Relaxed crystal structures

K3GePo3 (C2/c), relaxed in r2SCAN+rVV10:
{"group": "C2/c", "cell": {"a": 16.233, "b": 13.693, "c": 9.816, "beta": 96}, "sites": [["K", "4e", 0, 0.0969, 0.25], ["K", "4e", 0, 0.3915, 0.25], ["K", "8f", 0.0885, 0.2997, 0.6387], ["K", "8f", 0.2258, 0.0189, 0.7073], ["Ge", "8f", 0.1803, 0.2562, 0.0436], ["Po", "8f", 0.0806, 0.1162, 0.9301], ["Po", "8f", 0.1117, 0.4315, 0.9727], ["Po", "8f", 0.1925, 0.2364, 0.3204]]}

K3SiPo3 (C2/c), relaxed in r2SCAN+rVV10:
{"group": "C2/c", "cell": {"a": 16.129, "b": 13.65, "c": 9.784, "beta": 95.86}, "sites": [["K", "4e", 0, 0.0948, 0.25], ["K", "4e", 0, 0.396, 0.25], ["K", "8f", 0.0882, 0.2952, 0.6344], ["K", "8f", 0.2276, 0.0169, 0.7114], ["Si", "8f", 0.1825, 0.2554, 0.0404], ["Po", "8f", 0.0852, 0.1168, 0.932], ["Po", "8f", 0.1133, 0.4258, 0.97], ["Po", "8f", 0.1922, 0.2384, 0.3112]]}

Li3SiTe3 (C2/m), relaxed in r2SCAN+rVV10:
{"group": "C2/m", "cell": {"a": 7.25, "b": 12.933, "c": 7.733, "beta": 90.91}, "sites": [["Li", "4g", 0, 0.3296, 0], ["Li", "8j", 0.1876, 0.1531, 0.4067], ["Si", "4i", 0.012, 0, 0.1506], ["Te", "4i", 0.348, 0, 0.2333], ["Te", "8j", 0.8444, 0.1633, 0.2362]]}

Li3SiTe3 (P-31m), relaxed in r2SCAN+rVV10:
{"group": "P-31m", "cell": {"a": 7.735, "c": 7.447}, "sites": [["Li", "6k", 0.6681, 0, 0.3808], ["Si", "2e", 0, 0, 0.1584], ["Te", "6k", 0.3176, 0, 0.2381]]}

K3SnPo3 (P21/c), relaxed in r2SCAN+rVV10:
{"group": "P2_1/c", "cell": {"a": 9.673, "b": 13.797, "c": 9.8, "beta": 116.43}, "sites": [["K", "4e", 0.0023, 0.1495, 0.4939], ["K", "4e", 0.2183, 0.0592, 0.1927], ["K", "4e", 0.4477, 0.7249, 0.7822], ["Sn", "4e", 0.3491, 0.0092, 0.8761], ["Po", "4e", 0.1659, 0.6403, 0.4143], ["Po", "4e", 0.2371, 0.199, 0.8801], ["Po", "4e", 0.3659, 0.5216, 0.0962]]}

Cs3SnPo3 (C2/m), relaxed in r2SCAN+rVV10:
{"group": "C2/m", "cell": {"a": 10.527, "b": 14.913, "c": 9.692, "beta": 114.3}, "sites": [["Cs", "4e", 0.25, 0.25, 0], ["Cs", "4h", 0, 0.1516, 0.5], ["Cs", "4i", 0.2971, 0, 0.3273], ["Sn", "4i", 0.3825, 0, 0.8535], ["Po", "4i", 0.1209, 0, 0.8812], ["Po", "8j", 0.0998, 0.3432, 0.3065]]}
